Relaxed structures from a DFT study of F on O's site in amorphous In-Ga oxide (In:Ga = 1:5)

They can include metastable forms and reference structures, such as a clean host or a free molecule. Learned potentials proposed many of the starting structures, and made any amorphous part.

A periodic cell (FGa60In12O107, charge +1), relaxed in r2SCAN:
180
Lattice="13.0556 0 0 0 13.0556 0 0 0 13.0556" pbc="T T T"
O 1.564 11.515 0.016
In 7.849 7.766 0.119
O 9.359 11.742 0.253
O 11.567 5.09 0.358
O 11.339 9.06 0.358
Ga 11.348 7.051 0.494
Ga 0.321 4.707 0.633
O 9.541 6.572 0.576
O 0.172 2.807 0.757
In 2.004 7.628 0.757
Ga 4.509 9.23 0.774
O 4.547 0.609 0.972
O 5.77 3.305 0.962
O 2.11 5.467 0.986
O 7.13 5.834 0.99
Ga 4.128 2.383 1.081
Ga 5.5 5.113 1.181
O 9.137 3.695 1.344
O 8.546 9.319 1.33
O 3.839 10.884 1.335
O 6.558 12.078 1.378
O 12.455 11.174 1.595
O 10.199 0.675 1.706
Ga 1.856 10.934 1.735
Ga 8.677 5.427 1.799
O 3.779 8.091 2.008
O 1.166 9.193 2.025
Ga 12.286 9.334 2.04
Ga 4.869 12.244 2.116
In 8.498 12.109 2.201
O 0.05 0.62 2.291
O 3.04 3.07 2.343
O 11.767 7.435 2.293
Ga 11.577 12.607 2.549
Ga 0.109 2.481 2.621
O 0.432 4.448 2.682
Ga 2.698 4.905 2.677
O 4.542 5.534 2.679
O 6.616 7.785 2.838
In 9.381 2.267 2.856
Ga 7.875 9.051 3.055
O 10.239 11.431 3.211
Ga 4.924 7.296 3.251
O 2.057 11.861 3.279
O 11.417 2.723 3.486
O 9.329 5.866 3.452
O 8.133 0.747 3.565
Ga 10.572 7.242 3.646
O 7.598 10.777 3.605
O 1.507 6.79 3.715
O 7.6 3.724 3.764
O 9.501 8.695 3.948
O 4.777 11.915 3.909
Ga 0.9 0.14 3.986
O 12.247 9.474 3.96
O 1.309 1.977 4.091
Ga 0.215 5.609 4.122
O 4.791 2.061 4.285
Ga 3.057 2.612 4.362
O 2.759 4.492 4.522
In 1.108 8.667 4.463
Ga 10.573 10.143 4.489
O 12.173 12.797 4.468
Ga 6.203 11.024 4.745
Ga 6.141 3.116 4.782
Ga 8.583 4.865 4.821
O 11.723 6.452 4.859
Ga 3.2 11.548 4.908
O 4.175 7.16 4.986
O 5.859 9.329 5.131
O 2.811 9.698 5.09
Ga 11.637 3.352 5.178
Ga 7.956 0.514 5.348
O 9.841 3.711 5.514
O 0.077 4.334 5.531
O 1.919 12.737 5.581
O 5.479 4.665 5.653
Ga 3.759 5.499 5.729
Ga 4.304 8.82 5.835
O 6.892 12.228 5.981
Ga 11.239 12.736 6.029
O 9.632 0.648 6.14
O 7.399 2.202 6.056
O 10.601 10.999 6.13
O 8.049 5.777 6.274
O 2.713 2.616 6.445
Ga 11.785 7.373 6.52
O 0.367 8.187 6.458
O 10.274 8.444 6.495
O 4.216 11.585 6.576
O 11.521 2.32 6.704
Ga 9.615 2.405 6.836
Ga 1.376 3.847 6.755
O 2.322 5.396 7.026
Ga 6.406 5.449 7.113
Ga 1.323 12.385 7.248
O 12.634 12.977 7.281
O 5.143 1.311 7.357
Ga 5.676 12.601 7.372
F 4.602 6.174 7.501
In 8.965 7.144 7.692
O 4.487 9.023 7.662
Ga 10.349 10.024 7.728
O 11.075 6.267 7.784
Ga 3.434 1.719 7.877
Ga 6.886 2.141 7.892
O 1.847 10.763 7.863
Ga 12.604 1.667 8.018
O 6.184 3.883 8.184
O 6.853 6.931 8.204
O 0.641 3.136 8.344
Ga 3.702 10.641 8.258
O 7.289 0.374 8.416
O 8.803 2.644 8.447
In 0.806 9.032 8.358
O 1.986 0.618 8.457
O 9.025 9.074 8.667
O 11.841 9.437 8.675
O 10.141 11.771 8.74
Ga 2.346 6.013 8.778
Ga 5.554 8.056 8.824
O 2.385 7.821 8.875
O 5.064 11.79 8.926
O 11.531 1.233 9.389
O 9.11 5.795 9.414
Ga 8.601 12.63 9.404
O 4.004 2.385 9.544
O 0.627 5.708 9.508
Ga 4.971 3.991 9.582
Ga 10.975 5.834 9.551
O 3.434 4.943 9.851
O 6.397 9.31 9.905
Ga 0.262 3.889 10.129
O 11.448 4.128 10.076
O 3.371 10.165 10.113
Ga 11.324 12.487 10.074
In 10.051 2.515 10.187
Ga 8.215 9.527 10.215
Ga 1.31 0.491 10.25
O 4.548 7.45 10.25
Ga 5.93 11.058 10.343
O 0.12 12.168 10.341
O 7.772 11.355 10.411
Ga 11.749 9.027 10.497
Ga 7.851 5.281 10.61
O 0.548 8.736 10.601
Ga 2.922 8.408 10.655
O 9.582 0.429 10.767
O 6.327 4.172 10.832
O 11.514 7.138 10.792
O 0.581 2.08 10.935
O 2.878 0.164 11.137
Ga 4.022 1.577 11.224
Ga 0.42 6.803 11.164
O 11.165 10.643 11.236
O 7.222 6.8 11.356
O 5.793 1.31 11.592
O 8.819 3.949 11.597
O 2.265 6.912 11.616
O 8.99 8.947 11.73
O 0.789 4.648 11.8
Ga 5.458 7.087 11.759
In 3.252 11.276 11.925
In 2.905 4.882 11.966
O 5.334 11.626 11.961
O 10.761 2.378 12.279
O 11.745 0.133 12.414
O 3.467 2.873 12.426
In 7.052 2.856 12.404
Ga 12.56 1.792 12.46
O 3.126 9.121 12.538
In 12.671 11.337 12.523
O 4.636 5.788 12.746
Ga 9.802 0.45 12.797
Ga 6.264 0.009 12.882
Ga 10.22 4.005 12.916
O 5.878 8.523 12.891
O 7.956 1.063 13.032
O 0.102 7.04 13.042
Ga 9.764 10.007 13.034

A periodic cell (FGa60In12O107, charge +1), relaxed in HSE06:
180
Lattice="13.0556 0 0 0 13.0556 0 0 0 13.0556" pbc="T T T"
O 1.577 11.507 0.027
In 7.862 7.752 0.108
O 9.359 11.725 0.274
O 11.575 5.082 0.357
O 11.323 9.019 0.363
Ga 11.351 7.037 0.508
Ga 0.326 4.703 0.627
O 9.543 6.538 0.56
In 1.997 7.628 0.738
O 0.17 2.806 0.763
Ga 4.512 9.214 0.755
O 5.786 3.306 0.927
O 4.564 0.603 0.981
O 2.107 5.467 0.986
Ga 4.148 2.377 1.062
O 7.127 5.874 1.051
Ga 5.514 5.109 1.162
O 8.555 9.277 1.336
O 3.873 10.863 1.35
O 9.158 3.704 1.369
O 6.57 12.09 1.373
O 12.367 11.165 1.566
O 10.183 0.674 1.7
Ga 1.93 10.902 1.726
Ga 8.684 5.429 1.812
O 3.764 8.07 1.97
O 1.161 9.201 1.975
Ga 12.296 9.329 2.023
Ga 4.89 12.236 2.12
In 8.495 12.119 2.212
O 0.029 0.617 2.292
O 3.071 3.053 2.333
O 11.764 7.431 2.302
Ga 11.561 12.602 2.546
Ga 0.107 2.477 2.625
O 0.447 4.448 2.687
Ga 2.711 4.869 2.651
O 4.54 5.525 2.651
In 9.399 2.264 2.852
O 6.568 7.842 2.876
Ga 7.876 9.052 3.058
Ga 4.896 7.283 3.227
O 10.215 11.464 3.25
O 2.058 11.844 3.266
O 11.419 2.725 3.496
O 9.319 5.886 3.464
O 8.153 0.762 3.57
O 7.581 10.779 3.587
Ga 10.575 7.248 3.656
O 7.601 3.733 3.783
O 1.485 6.827 3.764
O 12.255 9.484 3.947
O 4.779 11.898 3.908
Ga 0.9 0.124 3.966
O 9.51 8.708 3.952
O 1.329 1.957 4.062
Ga 0.224 5.613 4.125
O 4.794 2.073 4.31
Ga 3.06 2.611 4.363
O 2.767 4.494 4.503
In 1.084 8.676 4.515
Ga 10.583 10.154 4.486
O 12.178 12.788 4.465
Ga 6.143 3.128 4.789
Ga 8.583 4.875 4.83
Ga 6.212 11.027 4.754
O 11.725 6.454 4.866
Ga 3.199 11.541 4.905
O 4.179 7.165 4.973
O 2.814 9.691 5.086
Ga 11.629 3.364 5.184
O 5.891 9.357 5.222
Ga 7.964 0.526 5.35
O 9.837 3.719 5.521
O 0.082 4.327 5.524
O 1.905 12.714 5.566
O 5.476 4.673 5.655
Ga 3.758 5.505 5.715
Ga 4.313 8.819 5.831
O 6.886 12.252 5.973
Ga 11.243 12.729 6.021
O 9.641 0.651 6.141
O 7.403 2.205 6.064
O 10.623 10.988 6.138
O 8.048 5.78 6.286
O 2.702 2.611 6.442
Ga 11.77 7.366 6.529
O 0.34 8.2 6.484
O 10.263 8.435 6.514
O 4.201 11.601 6.58
O 11.512 2.339 6.708
Ga 9.612 2.408 6.838
Ga 1.373 3.846 6.758
O 2.333 5.383 7.027
Ga 6.403 5.454 7.113
Ga 1.321 12.391 7.239
O 12.637 12.995 7.268
O 5.143 1.308 7.381
Ga 5.672 12.602 7.369
F 4.601 6.18 7.489
In 8.953 7.149 7.701
O 4.46 9.016 7.663
Ga 10.356 10.014 7.737
O 11.062 6.265 7.79
Ga 3.431 1.721 7.872
Ga 6.891 2.139 7.893
O 1.835 10.767 7.856
Ga 12.587 1.675 8.012
O 6.183 3.882 8.177
O 6.844 6.943 8.195
Ga 3.694 10.643 8.247
O 0.634 3.131 8.341
O 7.295 0.377 8.42
In 0.807 9.041 8.368
O 1.989 0.614 8.453
O 8.814 2.636 8.456
O 9.027 9.075 8.674
O 11.847 9.441 8.692
Ga 2.355 6.009 8.777
Ga 5.553 8.072 8.818
O 10.142 11.763 8.756
O 2.369 7.813 8.879
O 5.071 11.772 8.913
O 11.527 1.233 9.385
O 9.104 5.805 9.424
Ga 8.605 12.632 9.405
O 3.986 2.398 9.539
O 0.647 5.696 9.519
Ga 4.975 3.988 9.576
Ga 10.966 5.838 9.553
O 3.456 4.959 9.857
O 6.402 9.317 9.9
Ga 0.258 3.891 10.129
O 11.447 4.132 10.067
O 3.344 10.171 10.099
Ga 11.322 12.489 10.077
Ga 1.302 0.504 10.241
In 10.064 2.513 10.19
Ga 8.216 9.537 10.214
O 4.553 7.475 10.252
Ga 5.933 11.061 10.338
O 7.768 11.361 10.405
O 0.112 12.19 10.355
Ga 11.77 9.032 10.511
Ga 7.857 5.269 10.617
Ga 2.916 8.411 10.648
O 0.562 8.728 10.599
O 9.594 0.423 10.766
O 6.342 4.148 10.811
O 11.53 7.142 10.775
O 0.568 2.084 10.932
O 2.863 0.171 11.134
Ga 4.007 1.582 11.213
Ga 0.426 6.803 11.159
O 11.199 10.638 11.265
O 7.218 6.771 11.375
O 5.77 1.3 11.588
O 8.813 3.942 11.609
O 2.27 6.917 11.626
O 8.975 8.962 11.735
O 0.806 4.635 11.801
Ga 5.458 7.085 11.752
In 3.236 11.276 11.893
O 5.315 11.624 11.948
In 2.907 4.886 11.962
O 10.762 2.397 12.269
O 11.737 0.154 12.422
In 7.043 2.83 12.368
O 3.472 2.876 12.42
Ga 12.549 1.809 12.46
O 3.131 9.135 12.524
In 12.681 11.382 12.54
O 4.65 5.767 12.724
Ga 9.791 0.427 12.795
Ga 6.249 0.003 12.876
Ga 10.214 4.011 12.925
O 5.885 8.502 12.893
O 7.946 1.051 12.99
O 0.103 7.026 13.036
Ga 9.769 9.991 13.051

A periodic cell (Ga60In12O108), relaxed in r2SCAN:
180
Lattice="13.0556 0 0 0 13.0556 0 0 0 13.0556" pbc="T T T"
O 0.133 6.989 0.033
O 1.581 11.538 0.035
In 7.87 7.78 0.146
O 9.376 11.748 0.228
O 11.557 5.09 0.296
O 11.366 9.038 0.306
Ga 11.361 7.048 0.484
O 9.559 6.601 0.618
Ga 0.321 4.732 0.654
O 0.162 2.817 0.756
In 2.029 7.622 0.791
Ga 4.539 9.239 0.751
O 5.798 3.309 0.94
O 4.541 0.621 0.958
O 2.145 5.465 1.044
O 7.173 5.835 0.997
Ga 4.148 2.399 1.086
Ga 5.546 5.119 1.165
O 9.157 3.699 1.336
O 8.601 9.36 1.311
O 3.879 10.892 1.337
O 6.571 12.094 1.339
O 12.378 11.177 1.57
O 10.182 0.68 1.702
Ga 1.934 10.927 1.732
Ga 8.715 5.428 1.81
O 3.816 8.111 1.998
O 1.176 9.219 2.007
Ga 12.291 9.342 2.016
Ga 4.897 12.275 2.104
In 8.509 12.105 2.172
O 0.029 0.638 2.294
O 11.762 7.46 2.288
O 3.1 3.127 2.36
Ga 0.07 2.502 2.626
Ga 11.567 12.617 2.556
O 0.314 4.454 2.662
Ga 2.823 4.97 2.723
O 4.636 5.573 2.679
O 6.664 7.82 2.773
In 9.349 2.27 2.858
Ga 7.922 9.078 3.028
Ga 4.982 7.345 3.251
O 10.224 11.472 3.258
O 2.075 11.889 3.26
O 8.106 0.731 3.548
O 11.375 2.699 3.527
O 9.339 5.869 3.475
O 7.594 10.789 3.579
O 1.5 6.802 3.658
Ga 10.586 7.246 3.653
O 7.65 3.691 3.782
O 12.268 9.492 3.942
O 4.791 11.938 3.893
Ga 0.916 0.165 3.972
O 9.523 8.711 3.952
O 1.333 2.002 4.057
Ga 0.235 5.603 4.105
O 4.802 2.045 4.282
Ga 3.081 2.659 4.37
In 1.113 8.664 4.457
Ga 10.602 10.154 4.491
O 12.204 12.779 4.471
O 2.824 4.547 4.559
Ga 6.197 11.013 4.723
Ga 6.157 3.093 4.79
Ga 8.559 4.891 4.85
O 11.756 6.466 4.854
O 4.141 7.182 4.922
Ga 3.21 11.564 4.891
O 5.817 9.312 5.041
O 2.8 9.719 5.065
Ga 11.613 3.385 5.197
Ga 7.968 0.474 5.332
O 0.09 4.323 5.511
O 9.839 3.785 5.592
O 5.527 4.63 5.63
O 1.929 12.75 5.572
Ga 4.283 8.809 5.811
Ga 3.845 5.567 5.857
O 6.909 12.188 5.975
Ga 11.258 12.727 6.025
O 9.65 0.635 6.107
O 7.431 2.161 6.06
O 10.641 10.981 6.145
O 7.989 5.853 6.26
O 2.721 2.62 6.441
Ga 11.817 7.367 6.524
O 0.387 8.207 6.458
O 10.298 8.419 6.505
O 4.227 11.576 6.548
O 11.509 2.321 6.704
Ga 9.593 2.391 6.82
Ga 1.387 3.859 6.753
O 2.28 5.419 7.032
Ga 6.359 5.461 7.163
Ga 1.334 12.388 7.237
O 5.151 1.278 7.34
O 12.646 12.985 7.28
Ga 5.69 12.571 7.367
O 4.674 6.257 7.51
O 4.49 9.032 7.623
In 8.995 7.091 7.719
Ga 10.361 9.992 7.74
O 11.144 6.248 7.791
Ga 3.449 1.71 7.862
Ga 6.892 2.099 7.895
O 1.853 10.767 7.865
Ga 12.598 1.679 8.013
O 6.196 3.82 8.174
Ga 3.713 10.625 8.239
O 0.649 3.134 8.338
O 7.299 0.331 8.41
O 8.809 2.61 8.448
In 0.817 9.033 8.374
O 2 0.611 8.451
O 6.968 6.778 8.45
Ga 5.43 7.808 8.691
O 9.045 9.025 8.665
O 11.855 9.42 8.703
O 10.144 11.741 8.738
Ga 2.421 6.027 8.769
O 2.391 7.837 8.906
O 5.056 11.778 8.914
O 11.542 1.225 9.391
O 9.207 5.745 9.426
Ga 8.583 12.558 9.42
O 4.009 2.382 9.526
Ga 4.969 4.006 9.542
O 0.674 5.716 9.532
Ga 11.059 5.816 9.561
O 6.331 9.198 9.801
O 3.416 4.91 9.878
Ga 0.315 3.895 10.137
O 11.499 4.103 10.086
O 3.4 10.168 10.117
Ga 11.316 12.481 10.065
Ga 1.309 0.493 10.237
In 10.056 2.512 10.171
Ga 8.131 9.407 10.176
O 4.52 7.407 10.269
Ga 5.879 10.93 10.303
O 0.12 12.166 10.342
O 7.729 11.26 10.369
Ga 7.843 5.313 10.529
Ga 11.768 9.018 10.529
O 0.567 8.743 10.641
Ga 2.94 8.416 10.683
O 9.588 0.389 10.751
O 6.318 4.208 10.804
O 11.552 7.127 10.82
O 0.599 2.083 10.934
O 2.873 0.176 11.135
Ga 4.017 1.593 11.212
Ga 0.454 6.793 11.19
O 11.17 10.642 11.254
O 7.271 6.792 11.393
O 5.789 1.314 11.566
O 8.811 3.948 11.561
O 2.285 6.928 11.67
Ga 5.503 7.094 11.732
O 8.98 8.934 11.703
O 0.825 4.649 11.825
In 3.259 11.296 11.917
O 5.344 11.606 11.921
In 2.935 4.898 11.996
O 10.75 2.366 12.263
O 11.761 0.147 12.415
O 3.482 2.88 12.431
In 7.051 2.868 12.354
Ga 12.564 1.809 12.453
O 3.134 9.152 12.546
In 12.69 11.36 12.524
Ga 9.812 0.459 12.782
O 4.67 5.812 12.753
Ga 6.284 13.05 12.822
Ga 10.206 4.002 12.882
O 5.906 8.548 12.857
O 7.96 1.067 12.978
Ga 9.799 10.02 12.958

A periodic cell (FGa60In12O107, charge -1), relaxed in r2SCAN:
180
Lattice="13.0556 0 0 0 13.0556 0 0 0 13.0556" pbc="T T T"
O 7.991 1.032 0.048
O 0.134 7.131 0.021
In 7.855 7.745 0.103
O 11.364 9.167 0.318
O 9.341 11.757 0.271
O 11.635 5.111 0.432
Ga 11.351 7.071 0.39
Ga 0.409 4.706 0.58
O 9.551 6.582 0.578
O 0.234 2.806 0.755
In 2.065 7.596 0.763
Ga 4.532 9.217 0.766
O 5.767 3.285 0.931
O 4.547 0.59 0.995
Ga 4.114 2.373 1.042
O 2.131 5.48 1.001
O 7.133 5.814 0.994
Ga 5.485 5.09 1.134
O 8.534 9.307 1.325
O 3.823 10.865 1.307
O 9.185 3.684 1.352
O 6.549 12.047 1.407
O 12.589 11.167 1.636
O 10.219 0.658 1.739
Ga 1.732 10.948 1.738
Ga 8.697 5.415 1.781
O 3.826 8.083 2.017
O 1.188 9.159 2.027
Ga 12.318 9.308 2.037
Ga 4.836 12.207 2.115
O 11.71 7.479 2.225
In 8.502 12.12 2.214
O 0.079 0.632 2.299
O 3.062 3.03 2.357
Ga 11.612 12.596 2.539
Ga 0.148 2.498 2.623
O 0.489 4.431 2.708
Ga 2.712 4.863 2.654
O 4.565 5.5 2.667
In 9.383 2.258 2.867
O 6.64 7.769 2.865
Ga 7.889 9.043 3.06
O 10.273 11.381 3.15
Ga 4.947 7.252 3.246
O 2.071 11.87 3.271
O 11.427 2.72 3.45
O 9.338 5.844 3.45
O 8.119 0.741 3.57
Ga 10.583 7.225 3.616
O 7.625 10.77 3.631
O 7.604 3.701 3.779
O 1.497 6.805 3.787
O 9.512 8.68 3.941
O 4.774 11.876 3.911
Ga 0.908 0.142 3.996
O 12.259 9.466 3.963
O 1.328 1.972 4.123
Ga 0.246 5.576 4.157
O 4.807 2.034 4.317
Ga 3.081 2.612 4.38
O 2.773 4.489 4.51
In 1.081 8.655 4.544
Ga 10.582 10.13 4.477
O 12.169 12.791 4.459
Ga 6.136 3.119 4.808
Ga 8.587 4.851 4.831
O 11.755 6.487 4.837
Ga 6.207 11.006 4.752
Ga 3.195 11.53 4.91
O 4.188 7.149 4.977
O 2.809 9.685 5.104
Ga 11.627 3.289 5.161
O 5.873 9.319 5.163
Ga 7.899 0.511 5.352
O 9.841 3.674 5.508
O 0.041 4.285 5.523
O 1.914 12.719 5.584
O 5.454 4.654 5.655
Ga 3.714 5.513 5.755
Ga 4.305 8.8 5.832
O 6.85 12.224 5.994
Ga 11.222 12.744 6.021
O 9.566 0.578 6.14
O 7.4 2.201 6.092
O 10.596 10.991 6.112
O 8.033 5.728 6.293
O 2.765 2.689 6.476
Ga 11.76 7.383 6.523
O 0.315 8.255 6.536
O 10.239 8.443 6.496
O 11.475 2.122 6.581
O 4.193 11.568 6.586
Ga 9.566 2.351 6.815
Ga 1.36 3.838 6.762
O 2.118 5.522 6.905
Ga 6.375 5.392 7.144
Ga 1.347 12.389 7.265
O 12.628 12.892 7.286
O 5.131 1.318 7.354
Ga 5.639 12.614 7.385
F 4.532 6.118 7.476
O 11.025 6.219 7.711
In 8.977 7.079 7.73
O 4.473 8.991 7.664
Ga 10.288 10.013 7.711
Ga 3.458 1.81 7.939
O 1.831 10.761 7.901
Ga 12.549 1.598 7.97
Ga 6.859 2.166 7.955
O 0.484 3.092 8.219
O 6.181 3.882 8.243
O 6.84 6.903 8.186
Ga 3.689 10.611 8.26
O 7.26 0.391 8.45
O 1.997 0.641 8.453
O 8.855 2.615 8.464
In 0.708 9.094 8.488
O 8.947 9.069 8.634
Ga 1.846 6.098 8.665
O 11.722 9.395 8.732
O 10.095 11.778 8.713
Ga 5.557 8.024 8.813
O 2.312 7.846 8.881
O 5.051 11.767 8.925
O 11.535 1.189 9.387
O 0.11 6.3 9.425
Ga 8.59 12.666 9.43
O 9.265 5.83 9.476
Ga 11.213 5.879 9.538
O 4.07 2.421 9.575
O 2.146 4.53 9.576
Ga 5.023 4.161 9.791
O 6.369 9.287 9.919
Ga 0.449 3.804 10.126
O 11.609 4.114 10.056
O 3.393 10.133 10.121
Ga 11.305 12.445 10.054
Ga 1.338 0.438 10.243
In 10.147 2.566 10.197
O 4.554 7.377 10.223
Ga 8.19 9.529 10.201
Ga 5.915 11.047 10.346
O 0.114 12.139 10.322
O 7.754 11.356 10.397
Ga 2.98 8.367 10.633
Ga 11.594 9.033 10.571
Ga 8.027 5.251 10.655
O 0.421 8.909 10.726
O 9.603 0.436 10.794
O 6.646 4 10.819
O 0.629 2.017 10.956
O 11.353 7.209 11.041
O 2.922 0.115 11.11
Ga 4.047 1.571 11.212
Ga 0.367 6.951 11.218
O 11.071 10.723 11.206
O 7.253 6.75 11.349
O 2.238 6.902 11.528
O 5.81 1.271 11.639
O 9.035 3.961 11.634
In 2.995 4.847 11.591
Ga 5.485 7.029 11.736
O 8.973 8.975 11.726
O 0.79 4.721 11.781
In 3.267 11.242 11.95
O 5.35 11.581 11.984
O 10.846 2.321 12.328
O 3.411 2.827 12.42
In 7.148 2.808 12.433
O 11.808 0.071 12.507
Ga 12.635 1.724 12.497
O 3.159 9.067 12.528
In 12.674 11.229 12.472
O 4.587 5.809 12.748
Ga 9.857 0.447 12.81
O 5.89 8.491 12.867
Ga 6.255 13.043 12.918
Ga 10.354 3.97 12.965
Ga 9.729 10.029 13.049
O 1.555 11.488 13.039

A periodic cell (FGa60In12O107, charge -1), relaxed in HSE06:
180
Lattice="13.0556 0 0 0 13.0556 0 0 0 13.0556" pbc="T T T"
O 7.976 1.022 0.02
O 0.137 7.121 0.005
Ga 9.742 10.008 0.007
O 1.586 11.48 0.024
In 7.874 7.728 0.082
O 11.332 9.085 0.326
O 9.357 11.738 0.295
O 11.65 5.111 0.419
Ga 11.362 7.067 0.426
Ga 0.419 4.701 0.579
O 9.559 6.555 0.576
In 2.059 7.591 0.73
Ga 4.544 9.191 0.736
O 0.235 2.805 0.758
O 5.784 3.289 0.895
O 4.571 0.583 1.015
Ga 4.136 2.367 1.021
O 2.11 5.496 1.034
O 7.134 5.848 1.043
Ga 5.503 5.09 1.12
O 8.536 9.27 1.325
O 9.206 3.7 1.382
O 3.876 10.83 1.352
O 6.563 12.045 1.393
O 12.425 11.16 1.591
O 10.196 0.659 1.732
Ga 1.925 10.876 1.731
Ga 8.701 5.422 1.8
O 3.815 8.064 1.976
O 1.186 9.176 1.966
Ga 12.327 9.315 2.019
Ga 4.875 12.206 2.133
In 8.497 12.124 2.224
O 0.046 0.626 2.299
O 3.1 3.026 2.342
O 11.734 7.474 2.253
Ga 11.581 12.593 2.55
Ga 0.132 2.492 2.624
Ga 2.741 4.841 2.636
O 4.574 5.495 2.649
O 0.47 4.422 2.715
In 9.386 2.255 2.861
O 6.604 7.81 2.906
Ga 7.892 9.041 3.058
Ga 4.926 7.247 3.227
O 10.227 11.442 3.239
O 2.075 11.843 3.26
O 11.411 2.705 3.468
O 9.329 5.869 3.466
O 8.122 0.755 3.572
Ga 10.59 7.235 3.629
O 7.59 10.766 3.607
O 7.61 3.711 3.8
O 1.473 6.836 3.843
O 9.525 8.697 3.94
O 4.779 11.868 3.921
Ga 0.909 0.122 3.964
O 12.27 9.489 3.954
O 1.352 1.946 4.079
Ga 0.247 5.577 4.152
O 4.813 2.048 4.33
Ga 3.085 2.608 4.368
O 2.781 4.487 4.488
Ga 10.592 10.141 4.492
O 12.18 12.784 4.462
In 1.052 8.663 4.598
Ga 6.141 3.131 4.814
Ga 8.589 4.866 4.843
Ga 6.212 11.003 4.768
O 11.75 6.487 4.851
Ga 3.193 11.523 4.913
O 4.188 7.152 4.965
O 2.806 9.678 5.102
Ga 11.612 3.297 5.168
O 5.889 9.339 5.243
Ga 7.908 0.517 5.352
O 9.837 3.694 5.529
O 0.041 4.271 5.508
O 1.901 12.7 5.564
O 5.454 4.664 5.652
Ga 3.711 5.516 5.739
Ga 4.305 8.794 5.83
O 6.851 12.238 5.991
Ga 11.227 12.74 6.014
O 9.573 0.58 6.138
O 7.409 2.201 6.101
O 10.623 10.985 6.138
O 8.03 5.739 6.304
O 2.754 2.679 6.465
Ga 11.743 7.381 6.532
O 10.232 8.446 6.514
O 11.456 2.141 6.589
O 0.29 8.263 6.561
O 4.186 11.582 6.589
Ga 9.556 2.355 6.818
Ga 1.354 3.828 6.753
O 2.118 5.506 6.888
Ga 6.37 5.401 7.142
Ga 1.341 12.406 7.25
O 12.629 12.92 7.279
O 5.136 1.314 7.361
Ga 5.641 12.615 7.387
F 4.522 6.105 7.47
O 11.012 6.24 7.731
In 8.965 7.089 7.742
O 4.443 8.987 7.665
Ga 10.306 10.01 7.734
Ga 3.46 1.812 7.926
O 1.82 10.773 7.882
Ga 12.519 1.613 7.974
Ga 6.86 2.167 7.958
O 0.472 3.093 8.207
O 6.175 3.884 8.23
O 6.823 6.926 8.165
Ga 3.679 10.617 8.243
O 2.004 0.642 8.443
O 7.263 0.394 8.46
O 8.86 2.604 8.475
In 0.72 9.108 8.484
Ga 1.849 6.078 8.646
O 8.952 9.075 8.642
Ga 5.551 8.046 8.809
O 11.743 9.418 8.757
O 10.101 11.769 8.76
O 2.292 7.823 8.869
O 5.051 11.753 8.918
O 11.522 1.19 9.395
O 0.124 6.206 9.442
Ga 8.594 12.672 9.44
O 9.25 5.832 9.475
Ga 11.199 5.883 9.545
O 4.074 2.41 9.562
O 2.153 4.514 9.553
Ga 5.03 4.154 9.792
O 6.375 9.303 9.907
Ga 0.439 3.846 10.106
O 11.591 4.114 10.056
O 3.346 10.128 10.092
Ga 11.311 12.453 10.087
Ga 1.328 0.473 10.227
In 10.149 2.568 10.208
O 4.556 7.41 10.225
Ga 8.193 9.545 10.199
Ga 5.917 11.055 10.345
O 0.121 12.167 10.346
O 7.747 11.367 10.403
Ga 2.953 8.36 10.615
Ga 11.654 9.04 10.596
Ga 8.028 5.23 10.652
O 0.472 8.86 10.691
O 9.601 0.44 10.805
O 6.677 3.95 10.776
O 0.617 2.044 10.938
O 11.373 7.215 11.001
O 2.899 0.126 11.104
Ga 4.036 1.57 11.197
Ga 0.377 6.911 11.211
O 11.137 10.714 11.26
O 7.244 6.709 11.365
In 3.023 4.839 11.546
O 2.255 6.894 11.536
O 5.79 1.252 11.636
O 9.024 3.961 11.651
Ga 5.479 7.019 11.728
O 8.957 8.991 11.727
O 0.821 4.717 11.781
In 3.23 11.24 11.884
O 5.311 11.573 11.973
O 10.838 2.352 12.327
O 3.419 2.818 12.413
In 7.136 2.779 12.397
O 11.792 0.12 12.476
Ga 12.622 1.771 12.473
O 3.161 9.089 12.514
In 12.69 11.321 12.531
O 4.592 5.799 12.745
Ga 9.84 0.435 12.814
O 5.904 8.469 12.858
Ga 6.233 13.032 12.913
Ga 10.343 3.991 12.975
